Relaxed structures from a DFT study of C at the coincidence interface of Rh(111) with N-terminated TiN(111)

They can include metastable forms and reference structures, such as a clean host or a free molecule. Learned potentials proposed many of the starting structures, and made any amorphous part.

A periodic cell (CN52Rh96Ti39), relaxed in r2SCAN with the first 42 atoms held:
188
Lattice="10.7495 0 0 -5.3747 9.3093 0 -5.3747 3.1031 21.6533" pbc="T T T"
Ti 5.374 3.112 17.783
Ti -2.484 3.81 17.783
Ti 0.38 4.551 17.793
Ti 3.301 5.223 17.793
Ti -4.519 5.936 17.786
Ti -1.626 6.723 17.834
Ti 1.259 7.416 17.793
Ti -6.606 8.067 17.834
Ti -0.823 9.596 17.786
Ti -8.7 10.267 17.783
Ti -5.842 10.967 17.786
Ti -2.952 11.709 17.834
Ti -3.728 8.833 17.927
N 0.761 2.892 18.72
N 3.7 3.566 18.724
N -1.254 5.034 18.724
N 1.647 5.73 18.673
N -6.202 6.382 18.72
N -0.368 7.916 18.72
N 2.494 8.59 18.724
N -3.282 7.118 18.843
N -5.437 9.304 18.843
N -2.466 10.077 18.843
N -4.146 4.289 18.853
N 0.416 10.743 18.853
N -7.455 11.467 18.853
Rh -2.357 3.338 20.601
Rh 0.396 3.372 20.629
Rh 3.08 3.438 20.626
Rh -5.03 3.458 20.601
Rh -1.055 5.634 20.626
Rh -6.436 5.826 20.629
Rh -3.788 5.757 20.551
Rh -2.447 7.959 20.623
Rh 0.23 7.992 20.629
Rh -7.835 8.117 20.626
Rh -5.126 8.16 20.623
Rh -1.035 10.319 20.551
Rh -9.172 10.393 20.601
Rh -6.362 10.422 20.551
Rh -3.612 10.38 20.623
Rh 1.647 5.73 20.652
Rh 2.971 1.829 1.131
Rh 0.287 1.863 1.13
Rh 4.317 4.143 1.149
Rh -1.066 4.212 1.146
Rh 1.609 4.164 1.129
Rh -2.4 6.532 1.131
Rh 0.305 6.547 1.127
Rh 3.022 6.482 1.128
Rh 5.676 6.49 1.133
Rh -1.029 8.843 1.132
Rh 1.685 8.841 1.148
Rh 4.361 8.833 1.133
Rh 5.683 1.848 1.152
Rh 8.367 1.86 1.153
Rh 7.013 4.176 1.153
Rh -3.732 8.836 1.153
Rh -1.041 1.071 3.323
Rh 1.639 1.077 3.317
Rh 4.323 1.08 3.317
Rh 7.024 1.075 3.329
Rh -2.385 3.412 3.333
Rh 0.303 3.408 3.32
Rh 2.982 3.409 3.332
Rh 5.67 3.411 3.331
Rh -3.728 5.738 3.327
Rh -1.042 5.738 3.329
Rh 1.646 5.735 3.321
Rh 4.329 5.737 3.32
Rh -5.074 8.057 3.321
Rh -2.39 8.06 3.315
Rh 0.301 8.054 3.311
Rh 2.993 8.052 3.328
Rh -1.045 2.627 5.506
Rh 1.633 2.632 5.514
Rh 4.319 2.631 5.513
Rh 7.022 2.631 5.522
Rh 0.295 4.949 5.504
Rh -2.393 4.956 5.522
Rh 2.992 4.96 5.51
Rh 5.68 4.957 5.516
Rh -3.732 7.287 5.524
Rh -1.043 7.282 5.51
Rh 1.635 7.282 5.503
Rh 4.334 7.285 5.522
Rh -5.08 9.613 5.518
Rh -2.398 9.623 5.511
Rh 0.295 9.62 5.477
Rh 2.986 9.626 5.522
Rh 0.31 1.839 7.711
Rh 8.388 1.84 7.721
Rh 2.951 1.897 7.701
Rh 5.652 1.965 7.683
Rh -3.691 4.211 7.728
Rh -1.019 4.157 7.697
Rh 1.651 4.194 7.698
Rh 4.336 4.233 7.712
Rh -2.374 6.5 7.715
Rh 0.296 6.471 7.691
Rh 2.98 6.514 7.704
Rh 5.687 6.539 7.713
Rh -3.746 8.842 7.693
Rh -1.133 8.807 7.66
Rh 1.67 8.812 7.667
Rh 4.327 8.833 7.713
C 0.27 9.644 8.834
Rh -2.325 3.325 9.877
Rh 0.376 3.356 9.894
Rh 3.061 3.481 9.889
Rh 5.739 3.567 9.938
Rh -1.033 5.634 9.887
Rh -3.67 5.731 9.922
Rh 1.644 5.738 9.865
Rh 4.346 5.834 9.893
Rh -2.475 7.995 9.941
Rh -5.114 8.132 9.919
Rh 2.938 8.079 9.911
Rh -6.453 10.361 9.936
Rh -3.699 10.384 9.895
Rh 0.2 7.978 9.957
Rh -1.135 10.455 10.02
Rh 1.57 10.447 10.07
N -2.049 2.155 11.684
N -4.175 4.324 11.713
N -3.308 7.17 11.68
N -5.375 9.299 11.677
N -2.499 10.035 11.675
N 0.794 2.867 11.793
N 3.664 3.54 11.802
N -1.26 5.076 11.802
N 1.644 5.727 11.848
N 4.549 6.418 11.803
N -0.403 7.89 11.841
N 2.537 8.561 11.809
N 0.404 10.71 11.785
Ti 7.026 2.639 12.669
Ti -0.859 3.386 12.68
Ti 2.032 4.041 12.726
Ti 4.916 4.732 12.696
Ti -2.944 5.522 12.735
Ti -0.011 6.225 12.743
Ti 2.912 6.902 12.733
Ti -4.973 7.645 12.741
Ti 0.878 9.06 12.72
Ti -6.984 9.795 12.735
Ti -4.139 10.503 12.741
Ti 4.111 1.862 12.753
Ti -2.087 8.348 12.753
N 5.37 3.104 14.047
N -2.493 3.819 14.036
N 2.069 10.269 14.047
N 2.466 2.377 14.076
N 0.399 4.531 14.086
N 3.302 5.246 14.091
N -4.55 5.977 14.063
N -1.671 6.692 14.077
N 1.238 7.399 14.098
N -6.608 8.118 14.072
N -3.728 8.833 14.065
N -0.845 9.547 14.076
N -5.793 10.973 14.056
Ti -4.147 4.288 15.247
Ti -7.456 11.468 15.241
Ti 0.799 2.85 15.264
Ti 3.718 3.554 15.265
Ti -1.276 5.021 15.262
Ti 1.647 5.728 15.266
Ti -6.184 6.437 15.264
Ti -3.31 7.18 15.292
Ti -0.425 7.903 15.271
Ti 2.499 8.612 15.267
Ti -5.367 9.296 15.291
Ti -2.506 10.023 15.296
Ti 0.421 10.747 15.252
N 2.055 4.054 16.438
N -0.01 6.211 16.438
N 2.893 6.922 16.438
N -3.727 2.628 16.467
N -0.846 3.34 16.456
N 4.962 4.768 16.458
N -2.907 5.484 16.471
N -4.961 7.644 16.502
N -2.083 8.359 16.503
N 0.823 9.082 16.459
N -7.038 9.796 16.47
N -4.143 10.494 16.502
N -1.24 11.219 16.472

A periodic cell (CN52Rh96Ti39), relaxed in r2SCAN with the first 42 atoms held:
188
Lattice="10.7495 0 0 -5.3747 9.3093 0 -5.3747 3.1031 21.6533" pbc="T T T"
Ti 5.374 3.112 17.783
Ti -2.484 3.81 17.783
Ti 0.38 4.551 17.793
Ti 3.301 5.223 17.793
Ti -4.519 5.936 17.786
Ti -1.626 6.723 17.834
Ti 1.259 7.416 17.793
Ti -6.606 8.067 17.834
Ti -0.823 9.596 17.786
Ti -8.7 10.267 17.783
Ti -5.842 10.967 17.786
Ti -2.952 11.709 17.834
Ti -3.728 8.833 17.927
N 0.761 2.892 18.72
N 3.7 3.566 18.724
N -1.254 5.034 18.724
N 1.647 5.73 18.673
N -6.202 6.382 18.72
N -0.368 7.916 18.72
N 2.494 8.59 18.724
N -3.282 7.118 18.843
N -5.437 9.304 18.843
N -2.466 10.077 18.843
N -4.146 4.289 18.853
N 0.416 10.743 18.853
N -7.455 11.467 18.853
Rh -2.357 3.338 20.601
Rh 0.396 3.372 20.629
Rh 3.08 3.438 20.626
Rh -5.03 3.458 20.601
Rh -1.055 5.634 20.626
Rh -6.436 5.826 20.629
Rh -3.788 5.757 20.551
Rh -2.447 7.959 20.623
Rh 0.23 7.992 20.629
Rh -7.835 8.117 20.626
Rh -5.126 8.16 20.623
Rh -1.035 10.319 20.551
Rh -9.172 10.393 20.601
Rh -6.362 10.422 20.551
Rh -3.612 10.38 20.623
Rh 1.647 5.73 20.652
Rh 2.976 1.823 1.131
Rh 0.289 1.857 1.132
Rh 4.319 4.137 1.146
Rh -1.064 4.207 1.149
Rh 1.611 4.159 1.127
Rh -2.398 6.527 1.132
Rh 0.307 6.544 1.128
Rh 3.023 6.478 1.128
Rh 5.678 6.484 1.132
Rh -1.026 8.839 1.133
Rh 1.686 8.836 1.15
Rh 4.363 8.828 1.131
Rh 5.685 1.843 1.153
Rh 8.368 1.855 1.154
Rh 7.013 4.173 1.151
Rh -3.728 8.83 1.152
Rh -1.039 1.067 3.32
Rh 1.649 1.071 3.312
Rh 4.333 1.069 3.324
Rh 7.023 1.064 3.333
Rh -2.378 3.405 3.331
Rh 0.308 3.405 3.316
Rh 2.986 3.401 3.328
Rh 5.676 3.4 3.334
Rh -3.72 5.729 3.325
Rh -1.033 5.733 3.333
Rh 1.647 5.726 3.321
Rh 4.331 5.726 3.318
Rh -5.069 8.047 3.313
Rh 0.305 8.046 3.319
Rh 2.993 8.043 3.329
Rh -2.379 8.053 3.316
Rh -1.047 2.614 5.51
Rh 1.658 2.616 5.504
Rh 4.344 2.619 5.516
Rh 7.02 2.622 5.519
Rh -2.386 4.946 5.52
Rh 0.302 4.945 5.513
Rh 2.996 4.944 5.506
Rh 5.686 4.941 5.51
Rh -3.731 7.265 5.516
Rh -1.04 7.281 5.521
Rh 1.647 7.279 5.514
Rh 4.344 7.266 5.515
Rh -5.069 9.598 5.484
Rh -2.378 9.61 5.515
Rh 0.303 9.606 5.51
Rh 2.986 9.613 5.517
Rh 8.326 1.824 7.708
Rh 0.319 1.899 7.66
Rh 3.026 1.876 7.71
Rh 5.653 1.867 7.715
Rh -3.692 4.186 7.716
Rh -1.023 4.158 7.702
Rh 1.66 4.181 7.701
Rh 4.345 4.203 7.7
Rh -2.367 6.48 7.721
Rh 0.3 6.493 7.699
Rh 2.979 6.487 7.702
Rh 5.693 6.482 7.716
Rh -3.667 8.784 7.653
Rh -1.059 8.825 7.724
Rh 1.604 8.815 7.707
Rh 4.263 8.78 7.672
C -5.069 9.602 8.834
Rh -2.333 3.304 9.875
Rh 0.372 3.368 9.917
Rh 3.063 3.447 9.892
Rh 5.744 3.483 9.891
Rh -1.022 5.632 9.895
Rh 1.642 5.713 9.869
Rh 4.332 5.791 9.886
Rh -2.399 7.962 9.942
Rh 0.212 8.015 9.9
Rh 2.863 8.053 9.911
Rh -1.009 10.444 9.927
Rh 1.542 10.377 9.892
Rh -3.661 5.668 9.953
Rh -5.113 8.038 10.04
Rh -6.511 10.366 10.021
Rh -3.602 10.389 9.992
N -2.034 2.174 11.705
N -4.178 4.344 11.678
N -3.315 7.177 11.686
N -2.503 10.018 11.719
N 0.383 10.698 11.682
N 0.792 2.874 11.81
N 3.66 3.547 11.805
N -1.256 5.082 11.807
N 4.559 6.441 11.786
N -0.408 7.898 11.803
N 2.527 8.575 11.81
N -5.383 9.3 11.766
N 1.648 5.735 11.85
Ti 7.009 2.633 12.603
Ti 4.114 1.867 12.731
Ti -0.853 3.4 12.701
Ti 2.033 4.051 12.732
Ti 4.916 4.747 12.687
Ti -2.938 5.525 12.737
Ti -0.007 6.241 12.734
Ti 2.917 6.915 12.732
Ti 0.862 9.065 12.695
Ti -4.966 7.646 12.792
Ti -2.085 8.351 12.751
Ti -7.003 9.806 12.755
Ti -4.147 10.509 12.764
N 5.373 3.104 14.025
N -2.498 3.82 14.031
N 2.056 10.277 14.033
N 2.468 2.381 14.079
N 0.4 4.54 14.091
N 3.304 5.252 14.085
N -4.55 5.974 14.067
N -1.67 6.695 14.076
N 1.233 7.408 14.09
N -6.617 8.12 14.085
N -3.727 8.834 14.086
N -0.843 9.554 14.064
N -5.795 10.979 14.076
Ti -4.148 4.288 15.236
Ti 0.42 10.751 15.237
Ti -7.465 11.476 15.241
Ti 0.797 2.855 15.273
Ti 3.72 3.557 15.261
Ti -1.274 5.029 15.265
Ti 1.645 5.732 15.262
Ti -6.188 6.433 15.271
Ti -3.308 7.177 15.303
Ti -0.425 7.907 15.267
Ti 2.492 8.611 15.266
Ti -5.374 9.299 15.307
Ti -2.504 10.025 15.298
N 2.057 4.057 16.438
N -0.011 6.214 16.437
N 2.89 6.925 16.439
N -3.731 2.629 16.464
N -0.848 3.342 16.457
N 4.962 4.767 16.458
N -2.907 5.483 16.471
N -4.961 7.645 16.507
N -2.082 8.361 16.504
N 0.82 9.086 16.456
N -7.044 9.799 16.471
N -4.143 10.497 16.506
N -1.239 11.222 16.469

A periodic cell (CN52Rh96Ti39), relaxed in r2SCAN with the first 42 atoms held:
188
Lattice="10.7495 0 0 -5.3747 9.3093 0 -5.3747 3.1031 21.6533" pbc="T T T"
Ti 5.374 3.112 17.783
Ti -2.484 3.81 17.783
Ti 0.38 4.551 17.793
Ti 3.301 5.223 17.793
Ti -4.519 5.936 17.786
Ti -1.626 6.723 17.834
Ti 1.259 7.416 17.793
Ti -6.606 8.067 17.834
Ti -0.823 9.596 17.786
Ti -8.7 10.267 17.783
Ti -5.842 10.967 17.786
Ti -2.952 11.709 17.834
Ti -3.728 8.833 17.927
N 0.761 2.892 18.72
N 3.7 3.566 18.724
N -1.254 5.034 18.724
N 1.647 5.73 18.673
N -6.202 6.382 18.72
N -0.368 7.916 18.72
N 2.494 8.59 18.724
N -3.282 7.118 18.843
N -5.437 9.304 18.843
N -2.466 10.077 18.843
N -4.146 4.289 18.853
N 0.416 10.743 18.853
N -7.455 11.467 18.853
Rh -2.357 3.338 20.601
Rh 0.396 3.372 20.629
Rh 3.08 3.438 20.626
Rh -5.03 3.458 20.601
Rh -1.055 5.634 20.626
Rh -6.436 5.826 20.629
Rh -3.788 5.757 20.551
Rh -2.447 7.959 20.623
Rh 0.23 7.992 20.629
Rh -7.835 8.117 20.626
Rh -5.126 8.16 20.623
Rh -1.035 10.319 20.551
Rh -9.172 10.393 20.601
Rh -6.362 10.422 20.551
Rh -3.612 10.38 20.623
Rh 1.647 5.73 20.652
Rh 2.972 1.826 1.133
Rh 0.288 1.86 1.134
Rh 4.317 4.14 1.149
Rh -1.066 4.211 1.149
Rh 1.61 4.163 1.129
Rh -2.399 6.532 1.132
Rh 0.306 6.545 1.128
Rh 3.021 6.482 1.129
Rh 5.676 6.489 1.134
Rh -1.028 8.841 1.134
Rh 1.686 8.838 1.149
Rh 4.362 8.83 1.133
Rh 5.683 1.845 1.152
Rh 8.367 1.859 1.152
Rh 7.012 4.176 1.152
Rh -3.73 8.834 1.155
Rh -1.038 1.07 3.322
Rh 1.644 1.074 3.321
Rh 4.326 1.075 3.322
Rh 7.022 1.068 3.329
Rh -2.379 3.409 3.328
Rh 0.306 3.404 3.321
Rh 2.981 3.403 3.333
Rh 5.67 3.406 3.328
Rh -3.726 5.738 3.322
Rh -1.04 5.739 3.333
Rh 1.645 5.731 3.326
Rh 4.331 5.734 3.321
Rh -5.07 8.057 3.321
Rh -2.386 8.06 3.321
Rh 0.3 8.054 3.32
Rh 2.994 8.052 3.332
Rh -1.044 2.629 5.511
Rh 1.64 2.622 5.519
Rh 4.33 2.632 5.516
Rh 7.02 2.627 5.49
Rh -2.381 4.953 5.516
Rh 0.301 4.953 5.508
Rh 2.989 4.955 5.509
Rh 5.676 4.952 5.512
Rh -3.728 7.282 5.525
Rh -1.044 7.288 5.519
Rh 1.644 7.282 5.508
Rh 4.338 7.28 5.519
Rh -5.074 9.607 5.525
Rh -2.388 9.611 5.525
Rh 0.304 9.61 5.511
Rh 2.985 9.606 5.517
Rh 0.319 1.833 7.718
Rh 5.585 1.832 7.688
Rh 8.427 1.784 7.688
Rh 2.971 1.872 7.715
Rh -0.993 4.169 7.701
Rh 1.651 4.185 7.698
Rh 4.315 4.229 7.701
Rh -3.704 4.269 7.689
Rh -2.361 6.512 7.715
Rh 0.3 6.5 7.699
Rh 2.981 6.511 7.699
Rh 5.685 6.533 7.718
Rh -3.729 8.833 7.687
Rh -1.068 8.829 7.717
Rh 1.612 8.796 7.702
Rh 4.325 8.809 7.714
C 7.019 2.628 8.829
Rh 0.382 3.347 9.889
Rh 3.049 3.465 9.887
Rh -1.019 5.646 9.887
Rh 1.645 5.731 9.864
Rh 4.341 5.832 9.889
Rh -2.412 8.025 9.903
Rh 0.21 8.016 9.889
Rh -5.091 8.101 9.903
Rh 2.905 8.08 9.888
Rh -3.687 10.381 9.904
Rh -2.284 3.316 10.03
Rh 5.7 3.538 10.029
Rh -3.673 5.792 9.977
Rh -6.394 10.308 9.976
Rh 1.517 10.341 10.031
Rh -1.122 10.405 9.972
N -2.023 2.162 11.745
N -4.177 4.339 11.743
N -3.308 7.167 11.661
N -5.383 9.304 11.661
N -2.494 10.033 11.66
N 0.391 10.694 11.745
N 0.794 2.875 11.8
N 3.677 3.547 11.795
N -1.26 5.065 11.796
N 1.647 5.731 11.844
N 4.545 6.421 11.801
N -0.4 7.897 11.801
N 2.523 8.582 11.796
Ti 4.111 1.861 12.746
Ti 7.021 2.629 12.656
Ti -0.843 3.397 12.724
Ti 2.039 4.045 12.722
Ti 4.913 4.743 12.723
Ti -2.937 5.53 12.748
Ti -0.01 6.234 12.723
Ti 2.909 6.915 12.724
Ti -4.975 7.651 12.736
Ti -2.081 8.346 12.736
Ti 0.868 9.055 12.725
Ti -6.986 9.801 12.747
Ti -4.13 10.505 12.735
N 5.37 3.1 14.045
N -2.494 3.822 14.045
N 2.064 10.272 14.046
N 2.469 2.379 14.069
N 0.405 4.538 14.09
N 3.299 5.252 14.089
N -4.551 5.981 14.064
N -1.668 6.694 14.069
N 1.235 7.401 14.09
N -6.611 8.119 14.07
N -3.728 8.834 14.055
N -0.846 9.548 14.064
N -5.786 10.973 14.065
Ti -4.145 4.286 15.248
Ti 0.418 10.747 15.248
Ti -7.459 11.469 15.248
Ti 0.803 2.846 15.266
Ti 3.716 3.554 15.266
Ti -1.273 5.027 15.266
Ti 1.647 5.73 15.259
Ti -6.184 6.441 15.266
Ti -3.312 7.182 15.287
Ti -0.429 7.903 15.266
Ti 2.497 8.611 15.266
Ti -5.367 9.299 15.287
Ti -2.505 10.021 15.287
N 2.057 4.055 16.438
N -0.01 6.213 16.438
N 2.893 6.925 16.438
N -3.728 2.628 16.468
N -0.844 3.341 16.456
N 4.961 4.768 16.457
N -2.906 5.486 16.47
N -4.96 7.645 16.501
N -2.083 8.36 16.501
N 0.823 9.082 16.456
N -7.039 9.796 16.47
N -4.142 10.494 16.501
N -1.241 11.219 16.47

A periodic cell (CN52Rh96Ti39), relaxed in r2SCAN with the first 42 atoms held:
188
Lattice="10.7495 0 0 -5.3747 9.3093 0 -5.3747 3.1031 21.6533" pbc="T T T"
Ti 5.374 3.112 17.783
Ti -2.484 3.81 17.783
Ti 0.38 4.551 17.793
Ti 3.301 5.223 17.793
Ti -4.519 5.936 17.786
Ti -1.626 6.723 17.834
Ti 1.259 7.416 17.793
Ti -6.606 8.067 17.834
Ti -0.823 9.596 17.786
Ti -8.7 10.267 17.783
Ti -5.842 10.967 17.786
Ti -2.952 11.709 17.834
Ti -3.728 8.833 17.927
N 0.761 2.892 18.72
N 3.7 3.566 18.724
N -1.254 5.034 18.724
N 1.647 5.73 18.673
N -6.202 6.382 18.72
N -0.368 7.916 18.72
N 2.494 8.59 18.724
N -3.282 7.118 18.843
N -5.437 9.304 18.843
N -2.466 10.077 18.843
N -4.146 4.289 18.853
N 0.416 10.743 18.853
N -7.455 11.467 18.853
Rh -2.357 3.338 20.601
Rh 0.396 3.372 20.629
Rh 3.08 3.438 20.626
Rh -5.03 3.458 20.601
Rh -1.055 5.634 20.626
Rh -6.436 5.826 20.629
Rh -3.788 5.757 20.551
Rh -2.447 7.959 20.623
Rh 0.23 7.992 20.629
Rh -7.835 8.117 20.626
Rh -5.126 8.16 20.623
Rh -1.035 10.319 20.551
Rh -9.172 10.393 20.601
Rh -6.362 10.422 20.551
Rh -3.612 10.38 20.623
Rh 1.647 5.73 20.652
Rh 2.975 1.831 1.131
Rh 0.289 1.864 1.133
Rh 4.321 4.146 1.149
Rh -1.063 4.215 1.149
Rh 1.611 4.167 1.127
Rh -2.398 6.535 1.129
Rh 3.025 6.487 1.127
Rh 5.679 6.494 1.131
Rh 0.307 6.552 1.128
Rh -1.026 8.846 1.133
Rh 1.688 8.844 1.15
Rh 4.364 8.836 1.133
Rh 5.686 1.851 1.153
Rh 8.368 1.863 1.155
Rh 7.015 4.181 1.151
Rh -3.728 8.837 1.152
Rh -1.04 1.078 3.324
Rh 1.647 1.08 3.312
Rh 4.334 1.084 3.322
Rh 7.025 1.078 3.335
Rh -2.378 3.415 3.333
Rh 0.306 3.418 3.313
Rh 2.988 3.415 3.323
Rh 5.679 3.413 3.332
Rh -3.721 5.745 3.324
Rh -1.034 5.749 3.329
Rh 1.65 5.743 3.318
Rh 4.333 5.745 3.317
Rh -5.07 8.066 3.319
Rh -2.379 8.069 3.317
Rh 0.307 8.063 3.32
Rh 2.994 8.06 3.333
Rh -1.042 2.638 5.514
Rh 1.647 2.636 5.475
Rh 4.351 2.648 5.513
Rh 7.028 2.638 5.521
Rh -2.389 4.967 5.516
Rh 0.295 4.962 5.509
Rh 3.01 4.965 5.503
Rh 5.695 4.971 5.504
Rh -3.725 7.289 5.515
Rh -1.04 7.297 5.515
Rh 1.648 7.299 5.514
Rh 4.34 7.293 5.515
Rh -5.064 9.61 5.516
Rh -2.388 9.613 5.517
Rh 0.303 9.627 5.514
Rh 2.994 9.625 5.528
Rh 0.254 1.809 7.676
Rh 3.076 1.831 7.655
Rh 8.354 1.83 7.722
Rh 5.668 1.896 7.724
Rh -3.693 4.221 7.719
Rh -1.048 4.193 7.692
Rh 1.657 4.263 7.652
Rh 4.387 4.252 7.694
Rh -2.372 6.518 7.713
Rh 0.295 6.529 7.701
Rh 2.991 6.535 7.704
Rh -5.057 6.552 7.717
Rh -3.726 8.812 7.69
Rh -1.06 8.835 7.724
Rh 1.611 8.842 7.699
Rh 4.316 8.833 7.725
C 1.683 2.626 8.815
Rh -2.342 3.336 9.867
Rh 3.114 3.528 9.934
Rh 5.753 3.529 9.902
Rh -1.03 5.675 9.889
Rh 1.643 5.793 9.884
Rh 4.352 5.86 9.889
Rh -2.424 8.016 9.912
Rh 0.213 8.049 9.901
Rh 2.898 8.106 9.893
Rh -5.11 8.154 9.915
Rh 1.559 10.415 9.877
Rh 0.311 3.411 9.995
Rh -3.674 5.736 9.962
Rh -3.647 10.349 10.01
Rh -6.519 10.37 10.008
Rh -0.98 10.46 10.003
N -2.021 2.155 11.685
N -4.178 4.331 11.689
N -3.31 7.166 11.67
N -5.382 9.293 11.687
N -2.496 10.014 11.713
N 0.376 10.688 11.678
N 3.661 3.54 11.841
N -1.245 5.063 11.798
N 4.545 6.419 11.805
N -0.407 7.89 11.802
N 2.527 8.564 11.81
N 0.79 2.865 11.857
N 1.645 5.73 11.856
Ti 7.019 2.618 12.598
Ti -0.863 3.387 12.733
Ti 4.923 4.736 12.699
Ti -2.933 5.512 12.728
Ti -0.011 6.234 12.737
Ti 2.912 6.91 12.735
Ti -4.972 7.641 12.74
Ti -2.081 8.339 12.747
Ti 0.865 9.056 12.699
Ti -6.994 9.793 12.748
Ti 4.113 1.858 12.76
Ti 2.029 4.052 12.751
Ti -4.138 10.497 12.762
N 5.374 3.095 14.033
N -2.501 3.812 14.029
N 2.056 10.271 14.027
N 2.469 2.372 14.089
N 0.398 4.538 14.1
N 3.302 5.247 14.097
N -4.548 5.972 14.057
N -1.671 6.687 14.071
N 1.233 7.403 14.092
N -6.612 8.115 14.074
N -3.731 8.825 14.073
N -0.844 9.544 14.066
N -5.798 10.965 14.073
Ti -4.145 4.278 15.235
Ti 0.421 10.744 15.239
Ti -7.467 11.466 15.242
Ti 0.797 2.844 15.278
Ti 3.717 3.552 15.27
Ti -1.274 5.024 15.265
Ti 1.643 5.73 15.268
Ti -6.185 6.433 15.267
Ti -3.312 7.172 15.293
Ti -0.427 7.905 15.268
Ti 2.491 8.609 15.263
Ti -5.373 9.294 15.296
Ti -2.506 10.016 15.3
N 2.057 4.053 16.441
N -0.013 6.211 16.44
N 2.892 6.923 16.438
N -3.73 2.625 16.465
N -0.849 3.338 16.458
N 4.962 4.765 16.456
N -2.909 5.481 16.47
N -4.961 7.641 16.503
N -2.084 8.356 16.504
N 0.822 9.082 16.456
N -7.042 9.794 16.47
N -4.144 10.492 16.506
N -1.239 11.217 16.471
